Relaxed point defects in CsGaSe2 (C2/c)

Each is one defect in a periodic cell, named by the atoms that it adds and removes. Nearby atoms may have rearranged, and its site needn't be the most stable one. Unless it was free, the lattice is the bulk crystal's, which may come from another functional.

One Se vacancy (Cs12Ga12Se23, charge +2), relaxed in r2SCAN:
47
Lattice="0 -12.6952 0 1.0652 -6.3476 -11.3669 11.6395 -6.3476 0.0139" pbc="T T T"
Se 9.913 -17.637 -10.855
Se 6.183 -11.44 -10.736
Ga 8.116 -19.036 -10.021
Cs 12.013 -20.625 -9.904
Ga 4.325 -12.734 -9.887
Cs 4.563 -8.296 -9.865
Cs 7.908 -14.584 -9.848
Ga 11.734 -13.116 -9.845
Se 6.244 -17.78 -9.126
Se 10.443 -11.33 -9.143
Se 2.531 -11.336 -9.04
Se 8.683 -20.37 -8.085
Se 1.2 -7.613 -8.023
Se 4.844 -13.996 -7.884
Ga 6.9 -19.008 -7.142
Cs 10.797 -17.245 -7.127
Ga 3.065 -12.599 -7.054
Ga 11.012 -12.555 -7.055
Cs 6.94 -10.928 -7.078
Cs 3.192 -17.155 -6.872
Se 9.214 -13.942 -6.305
Se 5.151 -7.677 -6.175
Se 1.253 -13.934 -6.14
Se 7.52 -17.694 -5.208
Se 3.657 -11.299 -5.075
Se 11.55 -11.318 -5.097
Cs 9.447 -8.179 -4.516
Cs 5.878 -14.452 -4.323
Ga 9.708 -12.698 -4.273
Ga 1.895 -12.649 -4.229
Ga 5.761 -6.36 -4.236
Cs 1.927 -8.095 -4.144
Se 7.887 -11.345 -3.466
Se 11.611 -17.726 -3.279
Se 4.003 -4.986 -3.279
Se 10.199 -13.998 -2.297
Se 6.384 -7.639 -2.276
Se 2.435 -13.982 -2.186
Ga 0.38 -13.038 -1.752
Cs 8.213 -17.175 -1.462
Ga 8.386 -12.616 -1.466
Cs 4.703 -10.839 -1.531
Ga 4.556 -6.349 -1.36
Cs 0.705 -4.668 -1.397
Se 6.55 -13.962 -0.649
Se 10.346 -7.811 -0.547
Se 2.757 -7.732 -0.468

One Se vacancy (Cs12Ga12Se23, charge -2), relaxed in r2SCAN:
47
Lattice="0 -12.6952 0 1.0652 -6.3476 -11.3669 11.6395 -6.3476 0.0139" pbc="T T T"
Se 10.007 -17.807 -10.775
Se 6.108 -11.428 -10.843
Cs 3.91 -8.053 -10.065
Cs 8.654 -14.403 -10.041
Ga 4.311 -12.797 -9.971
Cs 12.063 -20.909 -9.856
Ga 8.153 -19.128 -9.93
Ga 12.549 -12.258 -9.832
Se 6.347 -17.738 -9.111
Se 2.508 -11.424 -9.124
Se 10.172 -11.272 -8.949
Se 4.868 -14.087 -8.012
Se 8.728 -20.36 -7.936
Se 0.928 -7.779 -7.769
Cs 6.958 -10.908 -7.162
Ga 6.906 -19.009 -7.119
Cs 10.798 -17.239 -7.097
Ga 3.078 -12.701 -7.129
Ga 10.823 -12.661 -7.127
Cs 2.936 -17.326 -6.968
Se 1.256 -14.029 -6.302
Se 5.109 -7.689 -6.273
Se 8.935 -13.971 -6.221
Se 3.673 -11.4 -5.202
Se 7.483 -17.755 -5.126
Se 11.361 -11.375 -5.064
Cs 5.688 -14.511 -4.272
Ga 1.812 -12.741 -4.261
Ga 9.572 -12.746 -4.256
Cs 1.784 -8.216 -4.255
Ga 5.693 -6.445 -4.281
Cs 9.781 -8.088 -4.063
Se 11.629 -17.698 -3.625
Se 3.894 -5.101 -3.39
Se 7.79 -11.375 -3.331
Se 2.534 -14.105 -2.472
Se 10.158 -14.041 -2.275
Se 6.292 -7.722 -2.309
Cs 4.497 -10.983 -1.51
Cs 8.568 -17.353 -1.405
Ga 8.352 -12.708 -1.395
Ga 4.475 -6.379 -1.427
Cs 0.574 -4.424 -1.446
Ga 0.995 -12.147 -1.209
Se 2.651 -7.728 -0.575
Se 6.557 -14.082 -0.529
Se 10.762 -7.445 -0.433

One Se vacancy (Cs12Ga12Se23, charge +1, atomic moments summing to 0.5 μB), relaxed in r2SCAN:
47
Lattice="0 -12.6952 0 1.0652 -6.3476 -11.3669 11.6395 -6.3476 0.0139" pbc="T T T"
Se 9.944 -17.685 -10.882
Se 6.143 -11.44 -10.726
Ga 12.02 -12.942 -10.185
Ga 8.151 -19.066 -10.022
Cs 12.015 -20.662 -9.914
Cs 8.073 -14.512 -9.889
Cs 4.501 -8.265 -9.886
Ga 4.308 -12.752 -9.842
Se 10.499 -11.328 -9.293
Se 6.311 -17.755 -9.133
Se 2.518 -11.373 -8.964
Se 1.213 -7.573 -8.187
Se 8.712 -20.356 -8.05
Se 4.848 -14.003 -7.84
Ga 11.032 -12.571 -7.249
Ga 6.917 -18.999 -7.139
Cs 10.847 -17.226 -7.118
Cs 6.957 -10.9 -7.076
Ga 3.053 -12.63 -6.959
Cs 3.159 -17.188 -6.927
Se 9.219 -13.939 -6.407
Se 5.145 -7.664 -6.201
Se 1.247 -13.952 -6.035
Se 7.505 -17.7 -5.182
Se 11.525 -11.336 -5.233
Se 3.616 -11.347 -4.973
Ga 9.709 -12.699 -4.375
Cs 9.554 -8.119 -4.359
Cs 5.809 -14.466 -4.274
Cs 1.876 -8.118 -4.193
Ga 5.732 -6.37 -4.241
Ga 1.826 -12.681 -4.056
Se 7.889 -11.358 -3.507
Se 3.959 -5.004 -3.295
Se 11.63 -17.714 -3.107
Se 10.205 -13.993 -2.383
Se 6.314 -7.655 -2.276
Se 2.377 -13.96 -2.036
Cs 8.255 -17.23 -1.465
Ga 8.401 -12.634 -1.51
Cs 4.666 -10.863 -1.483
Ga 4.503 -6.343 -1.352
Cs 0.667 -4.614 -1.441
Ga 0.373 -12.884 -1.315
Se 6.585 -13.992 -0.653
Se 10.166 -7.968 -0.644
Se 2.706 -7.714 -0.445

One Se vacancy (Cs12Ga12Se23, charge -1, atomic moments summing to 0.6 μB), relaxed in r2SCAN:
47
Lattice="0 -12.6952 0 1.0652 -6.3476 -11.3669 11.6395 -6.3476 0.0139" pbc="T T T"
Se 9.996 -17.771 -10.817
Se 6.107 -11.439 -10.791
Ga 12.463 -12.631 -10.054
Ga 8.175 -19.113 -9.962
Cs 8.45 -14.437 -10
Cs 4.193 -8.165 -9.957
Cs 12.049 -20.791 -9.889
Ga 4.297 -12.792 -9.913
Se 6.358 -17.74 -9.119
Se 10.442 -11.323 -9.13
Se 2.511 -11.414 -9.038
Se 8.746 -20.349 -7.961
Se 4.859 -14.076 -7.947
Se 1.037 -7.763 -7.883
Ga 10.922 -12.647 -7.187
Ga 6.928 -18.994 -7.122
Cs 7.001 -10.912 -7.136
Cs 2.971 -17.292 -7.031
Cs 10.846 -17.212 -7.042
Ga 3.082 -12.685 -7.044
Se 9.028 -13.943 -6.318
Se 5.132 -7.666 -6.252
Se 1.276 -14.007 -6.156
Se 11.395 -11.346 -5.153
Se 7.482 -17.712 -5.141
Se 3.683 -11.379 -5.112
Ga 9.606 -12.72 -4.319
Cs 1.824 -8.156 -4.292
Ga 5.695 -6.397 -4.269
Cs 5.68 -14.481 -4.224
Ga 1.832 -12.683 -4.162
Cs 9.686 -8.07 -4.163
Se 11.668 -17.643 -3.442
Se 7.801 -11.376 -3.4
Se 3.892 -5.055 -3.362
Se 10.167 -14.025 -2.344
Se 6.26 -7.694 -2.305
Se 2.457 -13.952 -2.225
Cs 4.504 -10.929 -1.467
Cs 0.578 -4.465 -1.468
Cs 8.465 -17.336 -1.416
Ga 8.373 -12.684 -1.445
Ga 4.458 -6.358 -1.401
Ga 0.654 -12.429 -1.179
Se 6.584 -14.067 -0.565
Se 10.43 -7.715 -0.592
Se 2.639 -7.711 -0.529

One Ga vacancy (Cs12Ga11Se24, charge -3), relaxed in r2SCAN:
47
Lattice="0 -12.6952 0 1.0652 -6.3476 -11.3669 11.6395 -6.3476 0.0139" pbc="T T T"
Se 2.373 -17.526 -11.023
Se 10.09 -17.81 -10.805
Se 6.103 -11.314 -10.795
Cs 8.84 -14.384 -9.976
Ga 4.328 -12.731 -9.955
Cs 12.095 -20.958 -9.933
Ga 8.212 -19.063 -9.932
Cs 3.722 -8.022 -9.901
Se 6.465 -17.618 -9.08
Se 2.476 -11.447 -9.07
Se 10.171 -11.171 -8.847
Se 4.882 -14.063 -8.012
Se 8.767 -20.289 -7.929
Se 0.957 -7.879 -7.654
Cs 2.738 -17.376 -7.395
Ga 10.894 -12.677 -7.218
Cs 7.023 -10.891 -7.17
Ga 6.975 -18.905 -7.099
Ga 3.099 -12.707 -7.097
Cs 10.839 -17.231 -6.957
Se 5.152 -7.569 -6.263
Se 1.317 -14.063 -6.206
Se 8.933 -13.979 -6.244
Se 7.554 -17.678 -5.088
Se 3.701 -11.412 -5.15
Se 11.408 -11.413 -5.06
Cs 5.747 -14.484 -4.256
Ga 9.592 -12.756 -4.305
Cs 9.641 -8.151 -4.33
Ga 5.729 -6.33 -4.263
Ga 1.878 -12.752 -4.209
Cs 1.843 -8.154 -4.201
Se 11.717 -17.74 -3.434
Se 7.79 -11.394 -3.359
Se 3.926 -4.966 -3.418
Se 10.136 -14.084 -2.317
Se 2.527 -13.986 -2.274
Se 6.295 -7.599 -2.281
Cs 0.615 -4.528 -1.554
Ga 8.377 -12.704 -1.418
Cs 4.436 -10.887 -1.353
Ga 4.496 -6.22 -1.421
Ga 0.574 -12.67 -1.294
Cs 8.705 -17.378 -1.119
Se 10.492 -7.857 -0.886
Se 2.684 -7.582 -0.602
Se 6.57 -14.033 -0.509

One Ga vacancy (Cs12Ga11Se24, charge -2, atomic moments summing to 0.6 μB), relaxed in r2SCAN:
47
Lattice="0 -12.6952 0 1.0652 -6.3476 -11.3669 11.6395 -6.3476 0.0139" pbc="T T T"
Se 10.018 -17.767 -10.876
Se 1.758 -17.644 -10.811
Se 6.183 -11.401 -10.773
Ga 8.182 -19.071 -9.997
Cs 8.779 -14.367 -10.009
Cs 12.101 -20.7 -9.928
Ga 4.372 -12.749 -9.883
Cs 3.772 -7.993 -9.873
Se 6.412 -17.676 -9.098
Se 10.778 -11.287 -9.067
Se 2.574 -11.399 -8.997
Se 8.772 -20.32 -8.01
Se 4.901 -14.062 -7.925
Se 1.126 -7.995 -7.529
Cs 2.824 -17.336 -7.252
Ga 11.096 -12.764 -7.204
Cs 7.004 -10.854 -7.195
Ga 6.968 -18.96 -7.125
Ga 3.132 -12.675 -7.013
Cs 10.813 -17.217 -6.929
Se 8.991 -13.86 -6.407
Se 5.165 -7.616 -6.261
Se 1.337 -14.014 -6.114
Se 7.54 -17.707 -5.125
Se 3.727 -11.391 -5.051
Se 11.43 -11.371 -5.13
Ga 9.587 -12.694 -4.387
Cs 9.598 -8.157 -4.43
Cs 5.761 -14.494 -4.254
Ga 5.727 -6.364 -4.266
Ga 1.88 -12.691 -4.13
Cs 1.896 -8.153 -4.109
Se 7.77 -11.363 -3.451
Se 11.704 -17.684 -3.364
Se 3.947 -4.992 -3.367
Se 10.107 -14.043 -2.416
Se 6.267 -7.674 -2.305
Se 2.461 -13.88 -2.121
Cs 0.633 -4.521 -1.585
Ga 8.347 -12.669 -1.498
Ga 4.511 -6.291 -1.395
Cs 8.618 -17.351 -1.26
Ga 0.368 -12.756 -1.32
Cs 4.403 -10.859 -1.303
Se 10.32 -7.97 -1.02
Se 6.546 -14.016 -0.588
Se 2.677 -7.614 -0.516

One interstitial Se atom (Cs12Ga12Se25, charge -2), loosely relaxed in r2SCAN:
49
Lattice="0 -12.6952 0 1.0652 -6.3476 -11.3669 11.6395 -6.3476 0.0139" pbc="T T T"
Se 6.077 -11.188 -11.037
Se 9.837 -17.66 -10.949
Se 2.37 -17.854 -10.485
Cs 8.193 -14.304 -10.228
Ga 8.087 -19.101 -10.062
Ga 4.445 -12.664 -9.967
Cs 4.278 -8.236 -9.975
Ga 12.058 -12.732 -9.86
Se 6.324 -17.748 -9.113
Se 10.209 -11.369 -9.097
Se 2.61 -11.54 -8.903
Cs 12.127 -20.897 -8.832
Se 8.648 -20.411 -8.131
Se 5.43 -13.819 -8.13
Se 0.806 -7.769 -7.93
Cs 10.085 -16.815 -7.596
Ga 6.918 -19.064 -7.157
Cs 3.232 -17.742 -7.163
Ga 10.718 -12.626 -7.091
Cs 7.003 -10.815 -7.119
Ga 3.477 -12.86 -6.997
Se 8.834 -13.855 -6.228
Se 5.222 -7.825 -6.221
Se 2.577 -14.746 -5.954
Se 11.394 -19.094 -5.748
Se 7.405 -17.731 -5.194
Se 11.319 -11.295 -5.168
Se 3.633 -11.361 -5.117
Cs 1.808 -8.137 -4.456
Ga 1.631 -12.679 -4.39
Ga 9.499 -12.617 -4.279
Ga 5.657 -6.41 -4.298
Cs 5.618 -14.53 -4.178
Cs 9.396 -8.31 -3.915
Se 7.575 -11.389 -3.464
Se 3.775 -5.127 -3.506
Se 0.565 -10.823 -2.77
Se 2.228 -14.09 -2.342
Se 10.145 -13.851 -2.319
Se 6.249 -7.636 -2.311
Cs 8.704 -17.136 -1.657
Ga 8.236 -12.629 -1.511
Cs 4.255 -10.913 -1.549
Ga 4.405 -6.288 -1.492
Ga 0.761 -12.571 -1.258
Cs 0.605 -4.625 -1.235
Se 6.473 -14.039 -0.654
Se 2.699 -7.659 -0.512
Se 10.458 -7.564 -0.512

One interstitial Se atom (Cs12Ga12Se25, charge -1, atomic moments summing to 0.6 μB), loosely relaxed in r2SCAN:
49
Lattice="0 -12.6952 0 1.0652 -6.3476 -11.3669 11.6395 -6.3476 0.0139" pbc="T T T"
Se 6.078 -11.196 -10.994
Se 9.908 -17.67 -10.905
Se 2.346 -17.806 -10.555
Cs 8.212 -14.422 -10.062
Ga 8.146 -19.076 -9.996
Ga 12.07 -12.739 -9.854
Ga 4.397 -12.61 -9.949
Cs 4.278 -8.181 -9.946
Cs 12.163 -20.801 -9.685
Se 10.251 -11.372 -9.064
Se 6.412 -17.71 -9.016
Se 2.549 -11.41 -8.977
Se 8.775 -20.38 -8.077
Se 5.355 -13.724 -8.069
Se 0.866 -7.768 -7.932
Cs 10.41 -16.971 -7.448
Cs 3.277 -17.837 -7.174
Ga 7.017 -19.075 -7.091
Ga 3.323 -12.763 -7.083
Ga 10.759 -12.649 -7.065
Cs 7.114 -10.83 -7.112
Se 2.287 -14.782 -6.518
Se 8.919 -13.961 -6.219
Se 5.313 -7.848 -6.175
Se 11.708 -19.551 -5.768
Se 7.498 -17.766 -5.103
Se 3.537 -11.349 -5.132
Se 11.293 -11.321 -5.122
Cs 1.81 -8.052 -4.363
Cs 5.495 -14.526 -4.331
Ga 9.497 -12.692 -4.253
Ga 1.554 -12.407 -4.198
Ga 5.707 -6.436 -4.247
Cs 9.3 -8.3 -3.917
Se 3.836 -5.102 -3.486
Se 7.575 -11.448 -3.446
Se 0.27 -10.829 -2.844
Se 2.263 -13.955 -2.375
Se 10.111 -13.912 -2.265
Se 6.207 -7.672 -2.235
Cs 8.4 -17.177 -1.453
Ga 8.241 -12.635 -1.463
Ga 4.392 -6.276 -1.45
Cs 4.337 -10.892 -1.436
Cs 0.593 -4.522 -1.367
Ga 0.675 -12.554 -1.268
Se 6.445 -13.986 -0.586
Se 2.638 -7.613 -0.492
Se 10.446 -7.588 -0.498

One interstitial Cs atom (Cs13Ga12Se24, charge +1), loosely relaxed in r2SCAN:
49
Lattice="0 -12.6952 0 1.0652 -6.3476 -11.3669 11.6395 -6.3476 0.0139" pbc="T T T"
Se 6.11 -11.385 -10.905
Se 2.381 -17.781 -10.764
Se 10.206 -17.974 -10.595
Cs 8.441 -14.641 -10.315
Ga 4.285 -12.731 -10.026
Cs 12.262 -20.885 -9.947
Ga 12.203 -12.795 -9.913
Cs 4.435 -8.116 -9.901
Ga 8.216 -19.131 -9.843
Se 6.528 -17.536 -9.171
Se 2.567 -11.287 -9.121
Se 10.469 -11.368 -9.028
Se 4.777 -14.094 -8.085
Se 1.027 -7.77 -7.968
Se 8.455 -20.402 -7.783
Cs 7.28 -11.565 -7.814
Cs 2.652 -16.968 -7.194
Ga 3.108 -12.593 -7.178
Ga 6.837 -18.712 -7.109
Cs 10.793 -17.232 -7.072
Ga 10.918 -12.72 -7.048
Se 4.705 -6.913 -6.378
Se 1.219 -13.808 -6.275
Se 9.114 -14.064 -6.146
Se 3.742 -11.357 -5.184
Cs 6.566 -9.401 -5.185
Se 7.53 -17.549 -5.105
Se 11.415 -11.403 -5.069
Ga 1.896 -12.633 -4.271
Cs 1.883 -8.043 -4.264
Ga 5.542 -5.948 -4.31
Cs 5.778 -14.381 -4.191
Ga 9.686 -12.813 -4.15
Cs 10.007 -8.004 -4.185
Se 11.815 -17.566 -3.326
Se 3.78 -4.695 -3.309
Se 8.012 -11.436 -3.063
Se 6.14 -7.477 -2.475
Se 2.422 -13.995 -2.352
Se 10.275 -14.174 -2.234
Ga 4.342 -6.187 -1.507
Cs 8.393 -17.268 -1.413
Ga 0.7 -12.589 -1.417
Cs 0.514 -4.538 -1.381
Cs 4.433 -10.94 -1.333
Ga 8.53 -12.863 -1.211
Se 2.618 -7.626 -0.646
Se 10.512 -7.61 -0.574
Se 6.63 -14.116 -0.421

One interstitial Ga atom (Cs12Ga13Se24, charge +3), relaxed in r2SCAN:
49
Lattice="0 -12.6952 0 1.0652 -6.3476 -11.3669 11.6395 -6.3476 0.0139" pbc="T T T"
Se 10.083 -17.929 -11.171
Se 2.074 -17.617 -10.836
Se 6.103 -11.317 -10.767
Ga 8.268 -19.097 -10.042
Cs 8.164 -14.477 -9.974
Ga 4.343 -12.741 -9.963
Cs 12.176 -20.814 -9.939
Ga 12.069 -12.771 -9.86
Cs 4.369 -8.03 -9.934
Se 6.631 -17.6 -9.056
Se 2.59 -11.318 -9.139
Se 10.268 -11.6 -8.709
Se 8.951 -20.301 -8.04
Se 4.914 -13.992 -7.979
Se 1.322 -7.699 -7.994
Cs 11.09 -17.3 -7.677
Ga 3.102 -12.618 -7.178
Cs 6.864 -10.777 -7.183
Ga 7.269 -18.869 -7.147
Cs 3.225 -17.183 -7.145
Ga 11.214 -12.853 -6.925
Se 1.238 -13.955 -6.335
Se 9.389 -14.46 -6.097
Se 5.507 -7.409 -6.128
Se 3.606 -11.294 -5.21
Se 7.745 -17.496 -4.992
Se 11.576 -11.592 -4.91
Ga 1.772 -12.616 -4.46
Ga 9.655 -16.112 -4.257
Cs 5.486 -14.412 -4.303
Ga 9.658 -12.808 -4.254
Cs 9.648 -8.209 -4.263
Cs 2.227 -8.065 -4.266
Ga 5.885 -6.257 -4.073
Se 7.752 -11.563 -3.614
Se 11.588 -17.462 -3.513
Se 4.067 -4.906 -3.33
Se 9.894 -14.46 -2.411
Se 2.144 -13.774 -2.409
Se 6.382 -7.619 -2.204
Ga 8.077 -12.829 -1.597
Ga 0.384 -12.526 -1.394
Cs 4.376 -10.835 -1.383
Ga 4.532 -6.257 -1.371
Cs 0.784 -4.414 -1.356
Cs 8.173 -17.289 -0.837
Se 6.313 -14.018 -0.564
Se 2.699 -7.617 -0.595
Se 10.324 -7.607 -0.51

One interstitial Ga atom (Cs12Ga13Se24, charge +2, atomic moments summing to 0.7 μB), relaxed in r2SCAN:
49
Lattice="0 -12.6952 0 1.0652 -6.3476 -11.3669 11.6395 -6.3476 0.0139" pbc="T T T"
Se 10.1 -17.914 -11.05
Se 2.268 -17.713 -10.782
Se 6.15 -11.372 -10.775
Ga 8.266 -19.122 -9.996
Cs 8.236 -14.469 -9.997
Cs 12.195 -20.87 -9.925
Ga 4.355 -12.75 -9.94
Ga 12.13 -12.737 -9.874
Cs 4.371 -8.086 -9.907
Se 6.602 -17.622 -9.064
Se 2.592 -11.335 -9.103
Se 10.339 -11.395 -8.916
Se 8.892 -20.336 -7.99
Se 4.914 -14.013 -7.961
Se 1.145 -7.675 -7.925
Cs 11.031 -17.295 -7.604
Cs 6.919 -10.838 -7.154
Ga 7.182 -18.89 -7.119
Cs 3.161 -17.197 -7.102
Ga 3.114 -12.624 -7.128
Ga 11.015 -12.692 -7.026
Se 9.081 -14.091 -6.261
Se 1.266 -13.954 -6.273
Se 5.385 -7.481 -6.185
Se 3.644 -11.313 -5.158
Se 7.672 -17.55 -5.036
Se 11.463 -11.446 -5.008
Ga 9.729 -16.013 -4.465
Cs 5.558 -14.42 -4.274
Ga 1.829 -12.661 -4.338
Ga 9.556 -12.672 -4.305
Cs 2.077 -8.09 -4.252
Cs 9.661 -8.14 -4.231
Ga 5.81 -6.297 -4.151
Se 7.726 -11.413 -3.473
Se 11.68 -17.609 -3.349
Se 4.014 -4.942 -3.339
Se 9.935 -14.333 -2.512
Se 2.331 -13.939 -2.354
Se 6.338 -7.654 -2.263
Ga 8.163 -12.785 -1.542
Ga 0.582 -12.634 -1.359
Cs 4.442 -10.87 -1.407
Ga 4.521 -6.288 -1.382
Cs 0.713 -4.516 -1.387
Cs 8.25 -17.351 -1.059
Se 2.701 -7.647 -0.566
Se 6.419 -14.056 -0.549
Se 10.445 -7.655 -0.479

Se in place of one Cs atom (Cs11Ga12Se25, charge +1), loosely relaxed in r2SCAN:
48
Lattice="0 -12.6952 0 1.0652 -6.3476 -11.3669 11.6395 -6.3476 0.0139" pbc="T T T"
Se 2.332 -17.826 -10.837
Se 5.709 -11.395 -10.807
Se 10.362 -17.978 -10.659
Ga 4.099 -13.052 -10.109
Ga 8.281 -19.17 -9.881
Cs 8.286 -14.369 -9.948
Ga 12.11 -12.74 -9.946
Cs 4.238 -8.08 -9.881
Se 2.15 -11.687 -9.227
Se 6.626 -17.66 -9.059
Se 10.358 -11.302 -9.104
Se 11.61 -19.221 -8.892
Se 4.796 -14.123 -8.074
Se 9.002 -20.31 -7.891
Se 0.924 -7.684 -7.949
Cs 6.996 -10.85 -7.261
Cs 2.889 -17.2 -7.221
Ga 3.011 -12.828 -7.155
Ga 10.791 -12.576 -7.123
Ga 7.158 -18.898 -7.032
Cs 10.675 -16.822 -6.528
Se 1.1 -14.029 -6.344
Se 8.851 -13.761 -6.253
Se 5.374 -7.629 -6.257
Se 3.576 -11.409 -5.323
Se 11.399 -11.336 -5.139
Se 7.606 -17.661 -5.02
Cs 1.936 -8.078 -4.376
Ga 1.764 -12.721 -4.35
Cs 5.791 -14.5 -4.238
Ga 9.621 -12.684 -4.23
Ga 5.785 -6.35 -4.235
Cs 9.612 -8.133 -4.131
Se 3.919 -5.034 -3.47
Se 11.736 -17.697 -3.303
Se 7.959 -11.348 -3.055
Se 2.407 -14.096 -2.473
Se 10.278 -14.19 -2.448
Se 6.305 -7.596 -2.228
Cs 0.665 -4.649 -1.616
Cs 4.463 -10.945 -1.472
Ga 4.375 -6.343 -1.484
Ga 8.586 -12.941 -1.365
Ga 0.683 -12.747 -1.422
Cs 8.559 -17.233 -1.293
Se 2.589 -7.83 -0.772
Se 6.669 -14.089 -0.457
Se 10.51 -7.745 -0.524

Se in place of one Ga atom (Cs12Ga11Se25, charge +1), loosely relaxed in r2SCAN:
48
Lattice="0 -12.6952 0 1.0652 -6.3476 -11.3669 11.6395 -6.3476 0.0139" pbc="T T T"
Se 2.187 -17.644 -10.94
Se 9.981 -17.709 -10.788
Se 6.207 -11.438 -10.764
Ga 8.174 -19.096 -9.961
Cs 4.459 -8.192 -9.991
Cs 12.098 -20.72 -9.935
Cs 8.098 -14.544 -9.884
Se 12.097 -12.773 -9.932
Ga 4.362 -12.749 -9.913
Se 6.344 -17.769 -9.097
Se 2.575 -11.343 -9.074
Se 10.371 -11.307 -8.947
Se 8.708 -20.437 -8.019
Se 4.883 -14.036 -7.932
Se 1.13 -7.651 -7.759
Ga 6.919 -19.05 -7.124
Cs 10.807 -17.264 -7.108
Ga 3.083 -12.649 -7.103
Cs 3.147 -17.209 -6.976
Ga 10.914 -12.663 -6.951
Cs 6.831 -10.917 -7.003
Se 1.253 -13.999 -6.272
Se 9.072 -13.985 -6.209
Se 5.109 -7.675 -6.216
Se 7.512 -17.734 -5.184
Se 3.637 -11.374 -5.118
Se 11.473 -11.358 -5.038
Cs 9.587 -8.147 -4.4
Cs 5.743 -14.477 -4.256
Ga 1.821 -12.728 -4.304
Ga 5.733 -6.397 -4.254
Ga 9.635 -12.719 -4.208
Cs 1.908 -8.145 -4.112
Se 11.644 -17.688 -3.457
Se 7.843 -11.347 -3.372
Se 3.974 -5.017 -3.312
Se 2.362 -14.013 -2.311
Se 10.197 -14.012 -2.252
Se 6.345 -7.69 -2.3
Ga 0.553 -12.649 -1.558
Cs 8.289 -17.202 -1.533
Cs 4.608 -10.92 -1.498
Ga 8.387 -12.645 -1.402
Ga 4.554 -6.352 -1.381
Cs 0.64 -4.574 -1.393
Se 10.309 -7.606 -0.745
Se 6.571 -14.014 -0.585
Se 2.749 -7.723 -0.499

Cs in place of one Se atom (Cs13Ga12Se23, charge +1), relaxed in r2SCAN:
48
Lattice="0 -12.6952 0 1.0652 -6.3476 -11.3669 11.6395 -6.3476 0.0139" pbc="T T T"
Se 9.798 -17.716 -10.928
Se 6.169 -11.526 -10.659
Ga 12.166 -12.961 -10.303
Ga 8.062 -19.145 -10.066
Cs 3.027 -16.75 -10.136
Cs 8.222 -14.518 -9.93
Ga 4.254 -12.773 -9.882
Cs 4.432 -8.366 -9.942
Cs 11.749 -20.485 -9.836
Se 10.649 -11.282 -9.327
Se 6.246 -17.796 -9.159
Se 2.485 -11.397 -8.998
Se 1.265 -7.524 -8.158
Se 8.595 -20.414 -8.07
Se 4.7 -14.165 -7.947
Ga 11.054 -12.551 -7.3
Ga 6.842 -19.038 -7.144
Cs 6.906 -10.943 -7.089
Cs 10.831 -17.188 -7.043
Ga 2.972 -12.714 -7.014
Se 9.198 -13.917 -6.473
Cs 3.091 -17.196 -6.438
Se 5.073 -7.672 -6.175
Se 1.137 -13.964 -6.083
Se 7.481 -17.732 -5.215
Se 11.458 -11.346 -5.222
Se 3.621 -11.452 -5.066
Ga 9.672 -12.747 -4.407
Cs 5.838 -14.496 -4.332
Cs 1.838 -8.179 -4.275
Cs 9.553 -8.123 -4.277
Ga 5.725 -6.394 -4.225
Ga 1.808 -12.741 -4.062
Se 7.838 -11.423 -3.537
Se 4.037 -4.959 -3.21
Se 11.743 -17.705 -3.051
Se 10.152 -14.058 -2.415
Se 6.305 -7.705 -2.278
Se 2.412 -14.04 -2.11
Cs 4.773 -10.953 -1.687
Cs 8.348 -17.333 -1.472
Ga 8.339 -12.715 -1.545
Cs 0.554 -4.579 -1.495
Ga 4.563 -6.344 -1.331
Ga 0.462 -12.892 -1.165
Se 6.531 -14.098 -0.682
Se 10.122 -8.028 -0.694
Se 2.624 -7.606 -0.581

Cs in place of one Se atom (Cs13Ga12Se23, charge +3), relaxed in r2SCAN:
48
Lattice="0 -12.6952 0 1.0652 -6.3476 -11.3669 11.6395 -6.3476 0.0139" pbc="T T T"
Se 9.789 -17.603 -10.9
Se 6.228 -11.567 -10.606
Cs 2.928 -16.971 -10.364
Ga 8.013 -19.039 -10.091
Ga 11.701 -13.21 -9.896
Ga 4.275 -12.798 -9.898
Cs 11.738 -20.434 -9.809
Cs 4.654 -8.461 -9.817
Cs 7.899 -14.645 -9.743
Se 6.13 -17.805 -9.172
Se 10.556 -11.311 -9.211
Se 2.489 -11.403 -9.05
Se 8.54 -20.389 -8.151
Se 1.312 -7.558 -8.098
Se 4.648 -14.197 -7.957
Ga 6.81 -19.006 -7.161
Cs 10.795 -17.233 -7.068
Ga 2.977 -12.688 -7.06
Ga 11.113 -12.515 -7.102
Cs 6.927 -10.983 -7.06
Cs 3.193 -17.138 -6.452
Se 9.324 -13.927 -6.361
Se 5.107 -7.661 -6.107
Se 1.168 -13.939 -6.046
Se 7.503 -17.666 -5.281
Se 3.646 -11.362 -5.123
Se 11.592 -11.309 -5.11
Cs 9.414 -8.162 -4.577
Cs 5.947 -14.44 -4.378
Ga 9.778 -12.72 -4.3
Ga 1.887 -12.638 -4.162
Cs 1.928 -8.103 -4.181
Ga 5.799 -6.326 -4.204
Se 7.953 -11.361 -3.527
Se 11.614 -17.695 -3.193
Se 4.12 -4.91 -3.149
Se 10.227 -13.993 -2.294
Se 6.489 -7.591 -2.257
Se 2.44 -13.907 -2.07
Ga 0.301 -13.108 -1.751
Cs 4.93 -10.784 -1.781
Cs 8.213 -17.133 -1.458
Ga 8.383 -12.63 -1.508
Cs 0.713 -4.649 -1.419
Ga 4.662 -6.346 -1.309
Se 6.507 -13.953 -0.731
Se 10.247 -7.894 -0.586
Se 2.752 -7.683 -0.584
